Relaxed structures: Pnma IrSi(010) on P21/c As2S3(010)

4 cells of IrSi(010) on 3 of As2S3(010), with [100] along [101]; the film is strained by +3.8% and +2.2% in the plane and −6.5% along its normal. The learned potential PET-MAD placed the film on the substrate, for up to three pairs of terminations. DFT then relaxed up to 6 Å on each side of the interface, with the rest of the substrate held and the rest of the film rigid, and the same atoms of each slab alone.

The interface (48 As, 64 Ir, 72 S and 64 Si atoms), relaxed in r2SCAN+rVV10:
248
Lattice="-0.0884 11.4716 0 -12.7733 0 0 0 0 43.2" pbc="T T F"
S -12.666 9.723 6.631
S -8.408 9.723 6.631
S -4.15 9.723 6.631
S -12.615 4.653 6.726
S -8.357 4.653 6.726
S -4.099 4.653 6.726
As -11.175 11.314 7.307
As -6.918 11.314 7.307
As -2.66 11.314 7.307
As -11.111 3.079 7.407
As -6.853 3.079 7.407
As -2.595 3.079 7.407
S -10.304 7.175 7.631
S -6.046 7.175 7.631
S -1.788 7.175 7.631
S -12.395 1.438 8.353
S -8.138 1.438 8.353
S -3.88 1.438 8.353
As -9.024 8.818 8.609
As -4.766 8.818 8.609
As -0.508 8.818 8.609
As -9.003 5.612 8.667
As -4.746 5.612 8.667
As -0.488 5.612 8.667
S -10.543 10.385 9.255
S -6.286 10.385 9.255
S -2.028 10.385 9.255
S -10.49 4.006 9.381
S -6.232 4.006 9.381
S -1.974 4.006 9.381
S -10.749 7.484 11.438
S -6.491 7.484 11.438
S -2.233 7.484 11.438
S -10.694 1.14 11.618
S -6.436 1.14 11.618
S -2.178 1.14 11.618
As -12.223 5.888 12.168
As -7.965 5.888 12.168
As -3.707 5.888 12.168
As -12.203 2.692 12.292
As -7.945 2.692 12.292
As -3.688 2.692 12.292
S -8.847 10.07 12.435
S -4.589 10.07 12.435
S -0.331 10.07 12.435
S -10.932 4.334 13.271
S -6.674 4.334 13.271
S -2.416 4.334 13.271
As -10.119 8.428 13.415
As -5.861 8.428 13.415
As -1.603 8.428 13.415
As -10.05 0.152 13.538
As -5.792 0.152 13.538
As -1.534 0.152 13.538
S -8.609 6.875 14.089
S -4.351 6.875 14.089
S -0.093 6.875 14.089
S -8.576 1.748 14.268
S -4.318 1.748 14.268
S -0.06 1.748 14.268
S -12.802 9.724 16.243
S -8.544 9.724 16.243
S -4.286 9.724 16.243
S -12.768 4.596 16.423
S -8.511 4.596 16.423
S -4.253 4.596 16.423
As -11.328 11.32 16.973
As -7.07 11.32 16.973
As -2.812 11.32 16.973
As -11.259 3.043 17.097
As -7.001 3.043 17.097
As -2.743 3.043 17.097
S -10.446 7.137 17.24
S -6.188 7.137 17.24
S -1.93 7.137 17.24
S -12.53 1.402 18.076
S -8.273 1.402 18.076
S -4.015 1.402 18.076
As -9.174 8.779 18.219
As -4.916 8.779 18.219
As -0.658 8.779 18.219
As -9.154 5.584 18.343
As -4.897 5.584 18.343
As -0.639 5.584 18.343
S -10.684 10.332 18.893
S -6.426 10.332 18.893
S -2.168 10.332 18.893
S -10.628 3.988 19.073
S -6.371 3.988 19.073
S -2.113 3.988 19.073
S -2.514 7.005 20.901
S -6.096 7.231 20.918
S -6.288 1.64 21.114
S -10.305 6.995 21.258
S -8.236 9.8 21.494
S -4.551 10.355 21.617
As -4.208 6.029 21.743
As -8.294 2.486 21.79
S -11.263 0.414 22.244
S -1.879 1.061 22.238
As -12.669 2.17 22.336
As -3.359 2.895 22.347
As -6.174 8.845 22.443
As -8.021 4.953 22.506
As -11.509 5.586 22.472
As -5.806 0.198 22.795
As -9.69 8.689 22.776
S -1.126 9.458 22.783
As -1.803 7.515 23.614
S -9.954 4.31 23.736
S -6.263 4.588 23.811
S -4.168 7.503 23.756
S -7.993 1.684 23.917
S -4.698 1.859 23.888
S -2.646 4.367 23.869
S -8.132 7.517 23.959
As -9.982 0.15 24.12
S -12.081 6.812 24.343
As -1.769 10.839 24.438
S -12.738 2.525 24.62
Si -5.884 5.311 25.831
Si -8.574 2.523 25.905
Si -8.624 8.242 25.928
Si -12.545 11.008 25.923
Ir -10.938 1.421 25.973
Si -1.898 2.499 25.963
Si -2.095 8.165 25.954
Ir -10.228 10.122 26.049
Si -5.816 11.04 25.953
Ir -4.183 1.476 26.057
Ir -3.569 4.286 26.116
Ir -10.074 4.367 26.095
Si -12.287 5.379 26.059
Ir -4.352 7.179 26.072
Ir -3.62 10.079 26.05
Ir -10.793 7.24 26.296
Ir -6.972 1.405 27.326
Si -5.265 3.202 27.31
Si -5.292 8.943 27.343
Ir -7.511 10.032 27.302
Si -9.175 0.368 27.361
Ir -7.43 4.267 27.4
Si -9.093 6.09 27.4
Si -2.747 6.081 27.389
Si -2.686 0.32 27.456
Si -11.626 3.212 27.471
Ir -1.044 4.257 27.52
Ir -6.959 7.146 27.458
Si -11.74 9.005 27.479
Ir -0.521 1.357 27.647
Ir -0.577 7.122 27.598
Ir -1.149 9.964 27.632
Ir -4.316 1.43 28.948
Ir -10.645 1.426 29.023
Si -8.384 2.455 28.965
Si -2.076 2.471 29.033
Ir -10.063 4.297 28.997
Ir -3.713 4.295 28.977
Si -5.975 5.328 28.956
Si -12.315 5.35 29.042
Ir -4.349 7.157 28.967
Si -8.443 8.243 28.985
Si -2.149 8.196 29.04
Ir -10.142 10.04 29.048
Ir -3.799 10.027 29.022
Si -6.062 11.064 28.953
Ir -10.675 7.186 29.07
Si -12.369 11.071 29.059
Si -2.776 0.341 30.516
Si -9.11 0.356 30.523
Si -11.615 3.205 30.529
Si -5.234 3.217 30.506
Ir -7.473 4.265 30.533
Si -9.147 6.079 30.529
Si -2.816 6.072 30.514
Ir -6.938 7.139 30.546
Si -11.671 8.938 30.549
Si -5.302 8.96 30.521
Ir -7.537 10.014 30.543
Ir -6.89 1.403 30.552
Ir -0.527 1.396 30.586
Ir -1.097 4.264 30.552
Ir -0.573 7.126 30.574
Ir -1.153 9.992 30.579
Ir -10.653 1.39 32.077
Ir -4.267 1.39 32.077
Si -8.44 2.467 32.079
Si -2.053 2.467 32.079
Ir -10.113 4.275 32.078
Ir -3.726 4.275 32.078
Si -12.361 5.335 32.077
Si -5.974 5.335 32.077
Ir -10.698 7.126 32.077
Ir -4.311 7.126 32.077
Si -8.484 8.203 32.079
Si -2.098 8.203 32.079
Ir -10.157 10.011 32.078
Ir -3.771 10.011 32.078
Si -12.405 11.07 32.077
Si -6.018 11.07 32.077
Ir -6.882 1.383 33.523
Ir -0.495 1.383 33.523
Ir -7.507 4.25 33.53
Ir -1.121 4.25 33.53
Ir -6.926 7.119 33.523
Ir -0.539 7.119 33.523
Ir -7.552 9.986 33.53
Ir -1.165 9.986 33.53
Si -9.125 0.325 33.61
Si -2.738 0.325 33.61
Si -11.632 3.195 33.606
Si -5.246 3.195 33.606
Si -9.169 6.061 33.61
Si -2.783 6.061 33.61
Si -11.677 8.93 33.606
Si -5.29 8.93 33.606
Ir -10.617 1.377 35.193
Ir -4.23 1.377 35.193
Si -8.453 2.466 35.172
Si -2.067 2.466 35.172
Ir -10.153 4.243 35.198
Ir -3.767 4.243 35.198
Si -12.334 5.334 35.169
Si -5.948 5.334 35.169
Ir -10.661 7.113 35.193
Ir -4.274 7.113 35.193
Si -8.497 8.202 35.172
Si -2.111 8.202 35.172
Ir -10.198 9.979 35.198
Ir -3.811 9.979 35.198
Si -12.379 11.069 35.169
Si -5.992 11.069 35.169
Ir -6.886 1.345 36.429
Ir -0.5 1.345 36.429
Ir -7.496 4.212 36.44
Ir -1.11 4.212 36.44
Ir -6.93 7.081 36.429
Ir -0.544 7.081 36.429
Ir -7.54 9.948 36.44
Ir -1.154 9.948 36.44
Si -8.989 0.314 36.598
Si -2.603 0.314 36.598
Si -11.771 3.191 36.6
Si -5.384 3.191 36.6
Si -9.034 6.049 36.598
Si -2.647 6.049 36.598
Si -11.815 8.926 36.6
Si -5.429 8.926 36.6

The strained slab of Pnma IrSi(010) alone (64 Ir and 64 Si atoms), relaxed in r2SCAN+rVV10:
128
Lattice="-0.0884 11.4716 0 -12.7733 0 0 0 0 24" pbc="T T F"
Si -8.57 2.506 6.693
Si -2.184 2.506 6.693
Si -12.222 5.366 6.687
Si -5.836 5.366 6.687
Si -8.614 8.242 6.693
Si -2.228 8.242 6.693
Si -12.267 11.102 6.686
Si -5.88 11.102 6.687
Ir -10.115 4.346 6.849
Ir -3.728 4.346 6.849
Ir -10.159 10.082 6.849
Ir -3.772 10.082 6.849
Ir -10.668 1.479 6.859
Ir -4.282 1.479 6.859
Ir -10.713 7.214 6.859
Ir -4.326 7.214 6.859
Si -9.098 0.347 8.086
Si -2.712 0.347 8.086
Ir -6.922 1.41 8.127
Ir -0.536 1.41 8.126
Si -11.669 3.216 8.086
Si -5.282 3.216 8.086
Ir -7.472 4.279 8.117
Ir -1.086 4.279 8.117
Si -9.142 6.082 8.086
Si -2.756 6.083 8.086
Ir -6.967 7.146 8.127
Ir -0.58 7.146 8.126
Si -11.713 8.952 8.086
Si -5.327 8.952 8.086
Ir -7.517 10.015 8.117
Ir -1.13 10.015 8.117
Ir -10.679 1.445 9.75
Ir -4.293 1.445 9.75
Si -8.439 2.485 9.67
Si -2.053 2.485 9.67
Ir -10.098 4.312 9.743
Ir -3.712 4.312 9.743
Si -12.353 5.351 9.669
Si -5.966 5.351 9.669
Ir -10.723 7.181 9.75
Ir -4.337 7.181 9.75
Si -8.483 8.221 9.67
Si -2.097 8.221 9.67
Ir -10.143 10.048 9.743
Ir -3.756 10.048 9.743
Si -12.398 11.087 9.669
Si -6.011 11.086 9.669
Si -9.123 0.354 11.2
Si -2.736 0.354 11.2
Ir -6.912 1.41 11.223
Ir -0.525 1.41 11.223
Si -11.639 3.224 11.204
Si -5.253 3.224 11.204
Ir -7.482 4.277 11.22
Ir -1.096 4.277 11.22
Si -9.167 6.09 11.2
Si -2.781 6.09 11.2
Ir -6.956 7.146 11.223
Ir -0.57 7.146 11.223
Si -11.684 8.96 11.204
Si -5.297 8.96 11.204
Ir -7.527 10.013 11.22
Ir -1.14 10.013 11.22
Ir -10.654 1.4 12.755
Ir -4.268 1.4 12.755
Si -8.441 2.478 12.756
Si -2.054 2.478 12.756
Ir -10.114 4.285 12.755
Ir -3.727 4.285 12.755
Si -12.361 5.345 12.754
Si -5.974 5.345 12.754
Ir -10.698 7.136 12.755
Ir -4.312 7.136 12.755
Si -8.485 8.214 12.756
Si -2.098 8.214 12.756
Ir -10.158 10.021 12.755
Ir -3.771 10.021 12.755
Si -12.405 11.081 12.754
Si -6.019 11.081 12.754
Ir -6.882 1.393 14.201
Ir -0.496 1.393 14.201
Ir -7.508 4.26 14.207
Ir -1.121 4.26 14.207
Ir -6.927 7.129 14.201
Ir -0.54 7.129 14.201
Ir -7.552 9.996 14.207
Ir -1.166 9.996 14.207
Si -9.126 0.336 14.287
Si -2.739 0.336 14.287
Si -11.633 3.205 14.283
Si -5.246 3.205 14.283
Si -9.17 6.072 14.287
Si -2.783 6.072 14.287
Si -11.677 8.941 14.283
Si -5.291 8.941 14.283
Si -8.454 2.476 15.85
Si -2.067 2.476 15.85
Si -12.335 5.344 15.846
Si -5.948 5.344 15.846
Si -8.498 8.212 15.85
Si -2.111 8.212 15.85
Si -12.379 11.08 15.846
Si -5.993 11.08 15.846
Ir -10.617 1.388 15.87
Ir -4.231 1.388 15.87
Ir -10.154 4.254 15.876
Ir -3.767 4.254 15.876
Ir -10.662 7.124 15.87
Ir -4.275 7.124 15.87
Ir -10.198 9.989 15.876
Ir -3.812 9.989 15.876
Ir -6.887 1.356 17.107
Ir -0.5 1.356 17.107
Ir -7.497 4.223 17.117
Ir -1.11 4.223 17.117
Ir -6.931 7.091 17.107
Ir -0.544 7.091 17.107
Ir -7.541 9.959 17.117
Ir -1.155 9.959 17.117
Si -8.99 0.324 17.275
Si -2.603 0.324 17.275
Si -11.772 3.201 17.278
Si -5.385 3.201 17.278
Si -9.034 6.06 17.275
Si -2.648 6.06 17.275
Si -11.816 8.937 17.278
Si -5.429 8.937 17.278
